Relaxed structures from a DFT study of the 180° domain wall on (11-20) in R3c Li0.909Na0.091NbO3

They can include metastable forms and reference structures, such as a clean host or a free molecule. Learned potentials proposed many of the starting structures, and made any amorphous part.

The alloy with the wall at one place (40 Li, 4 Na, 44 Nb and 132 O atoms), relaxed in r2SCAN+rVV10:
220
Lattice="9.2234 2.9765 0 -9.2234 5.953 0 4.5966 1.4838 28.3112" pbc="T T T"
O -1.558 2.285 0.301
O 3.051 4.878 0.327
O -6.166 5.278 0.304
O -1.554 7.891 0.34
O -1.45 5.037 0.632
O 3.173 2.053 0.84
Nb -2.792 3.548 1.319
Li 0.219 3.591 1.343
Nb 4.125 3.592 1.303
Li 7.086 3.598 1.312
Nb -0.518 6.54 1.267
Li -4.42 6.596 1.347
Li 2.461 6.573 1.302
Nb -7.418 6.502 1.351
O 5.485 5.034 1.984
O 0.857 7.985 1.981
O 5.487 2.308 2.242
O 0.85 5.268 2.224
O 0.874 1.929 2.292
O -3.727 4.914 2.276
O -1.412 3.416 2.834
O -6.048 6.362 2.881
O -1.426 6.758 2.935
O 3.211 3.823 2.983
O 7.793 3.532 3.191
O 3.177 6.511 3.19
Nb -0.526 2.049 3.847
Li 2.505 2.102 3.84
Li -2.115 5.064 3.834
Nb -5.127 5.014 3.858
Nb 1.775 5.03 3.856
Li 4.779 5.029 3.879
Nb -2.83 8.007 3.875
Li 0.167 7.999 3.87
O 0.886 3.519 4.513
O -3.723 6.494 4.518
O 0.88 0.782 4.763
O -3.723 3.754 4.755
O 5.516 3.41 4.869
O 0.917 6.389 4.861
O 3.202 4.911 5.44
O -1.393 7.888 5.41
O -1.417 2.273 5.486
O -6.02 5.254 5.507
O -1.42 5.009 5.722
O 3.193 2.036 5.752
Nb -2.84 3.557 6.422
Li 0.172 3.565 6.401
Nb 4.078 3.554 6.403
Li 7.086 3.562 6.404
Nb -7.448 6.518 6.411
Li -4.439 6.534 6.416
Nb -0.536 6.519 6.394
Li 2.475 6.536 6.408
O 5.511 5.009 7.073
O 0.887 7.988 7.077
O 5.498 2.261 7.316
O 0.887 5.25 7.33
O 0.912 1.928 7.394
O -3.726 4.894 7.401
O -1.389 3.436 7.926
O -6.027 6.389 7.984
O -1.439 6.711 8.019
O 3.215 3.765 8.073
O 7.79 3.526 8.317
O 3.192 6.493 8.318
Nb -0.523 2.076 8.921
Li 2.5 2.081 8.979
Nb -5.157 5.042 8.974
Li -2.127 5.043 8.981
Nb 1.784 5.03 8.969
Li 4.795 5.026 8.981
Nb -2.857 8.003 8.969
Li 0.17 8.008 8.986
O 0.91 3.511 9.622
O -3.726 6.475 9.633
O 10.085 3.768 9.913
O 5.487 6.727 9.876
O 5.481 3.365 9.977
O 0.928 6.365 9.996
O -1.357 7.774 10.421
O 7.805 5.372 10.521
O 3.198 4.889 10.564
O 3.192 8.223 10.628
O 3.19 2.023 10.905
O -1.444 5.011 10.948
Nb 11.002 3.561 11.549
Nb -0.497 6.522 11.526
Nb 6.346 6.537 11.538
Li 0.137 3.517 11.556
Nb 4.055 3.561 11.573
Na 7.248 3.557 11.588
Li -4.445 6.529 11.566
Li 2.5 6.54 11.556
O 5.457 5.013 12.206
O 0.897 7.987 12.2
O 5.458 2.272 12.521
O -3.75 4.882 12.541
O 0.854 5.245 12.521
O 0.897 1.888 12.578
O -1.401 3.226 13.027
O -6.021 6.366 13.132
O -1.407 6.897 13.14
O 3.151 3.756 13.218
O 3.17 6.49 13.503
O 7.82 3.477 13.692
Li 2.493 2.026 14.136
Na -1.972 5.033 14.118
Li 0.165 8.043 14.132
Nb 6.351 2.064 14.16
Nb 1.774 5.049 14.169
Nb 8.73 5.026 14.192
Li 4.798 5.078 14.17
Nb 4.062 8.016 14.164
O 0.842 3.55 14.818
O -3.759 6.502 14.82
O 5.445 3.4 15.142
O 10.131 3.782 15.092
O 5.479 6.781 15.078
O 0.835 6.376 15.175
O 3.147 4.89 15.73
O 7.782 5.324 15.798
O -1.491 7.827 15.795
O 3.142 8.24 15.794
O 3.151 2.029 16.058
O -1.416 5.008 16.219
Nb 4.091 3.53 16.716
Li 0.142 3.626 16.738
Li 7.071 3.621 16.699
Li -4.442 6.575 16.732
Li 2.52 6.562 16.711
Nb 6.4 6.568 16.747
Nb 11.015 3.586 16.784
Nb -0.494 6.563 16.767
O 5.459 5.012 17.212
O 0.86 8.008 17.405
O 5.35 2.304 17.73
O 9.953 4.909 17.7
O 5.336 7.855 17.726
O 0.779 5.258 17.754
O 3.077 9.38 18.319
O 3.104 3.76 18.369
O 7.648 6.336 18.355
O -1.528 6.702 18.411
O 7.572 3.604 18.678
O 3.003 6.58 18.68
Li -0.976 5.033 19.338
Nb 2.009 5.107 19.29
Na 5.732 5.082 19.346
Nb -2.587 8.058 19.308
Li 3.67 2.112 19.376
Nb 8.898 5.127 19.351
Li 1.256 8.058 19.403
Nb 4.277 8.127 19.36
O 0.657 3.626 19.983
O -3.951 6.603 19.984
O 5.234 3.233 20.34
O 9.814 3.749 20.331
O 0.685 6.356 20.275
O 5.172 6.849 20.452
O 7.544 5.269 20.902
O 2.871 8.248 20.853
O 2.971 4.855 20.966
O -1.658 7.847 20.969
O -1.658 5.126 21.213
O 2.905 2.146 21.25
Li 1.336 3.623 21.898
Nb 4.312 3.622 21.946
Li 8.224 3.596 21.883
Nb 11.214 3.64 21.896
Li -3.273 6.608 21.898
Nb -0.268 6.593 21.909
Li 3.615 6.586 21.86
Nb 6.649 6.629 21.905
O 5.266 5.112 22.558
O 0.613 8.105 22.573
O 9.822 4.897 22.8
O 5.188 2.234 22.939
O 0.617 5.242 22.901
O 5.262 7.88 22.866
O -1.711 6.71 23.421
O 2.906 3.742 23.472
O 7.569 6.418 23.529
O 2.906 9.341 23.542
O 7.552 3.626 23.819
O 2.938 6.613 23.786
Nb -2.599 8.065 24.417
Li 3.638 2.122 24.47
Li -0.961 5.135 24.465
Nb 2.036 5.123 24.468
Li 5.928 5.09 24.509
Nb 8.942 5.14 24.466
Li 1.298 8.066 24.49
Nb 4.309 8.103 24.474
O 0.652 3.633 25.131
O -4.018 6.614 25.141
O 5.274 3.377 25.417
O 0.649 6.344 25.391
O 9.849 3.792 25.47
O 5.175 6.749 25.515
O 7.482 5.353 25.916
O -1.681 7.687 26.028
O 2.89 8.214 26.036
O 2.982 4.867 26.09
O 12.181 5.117 26.379
O 7.588 8.079 26.375
Li 1.357 3.556 27.027
Na 8.036 3.586 27.019
Nb 11.215 3.633 27.014
Li -3.248 6.576 27
Li 3.567 6.558 26.965
Nb 6.581 6.641 27.011
Nb 4.328 3.607 27.073
Nb -0.285 6.56 27.073
O 5.296 5.09 27.693
O 0.649 8.072 27.674
O 5.406 2.269 27.996
O 9.98 4.877 28.045
O 0.757 5.204 27.988
O 5.384 7.887 28.031
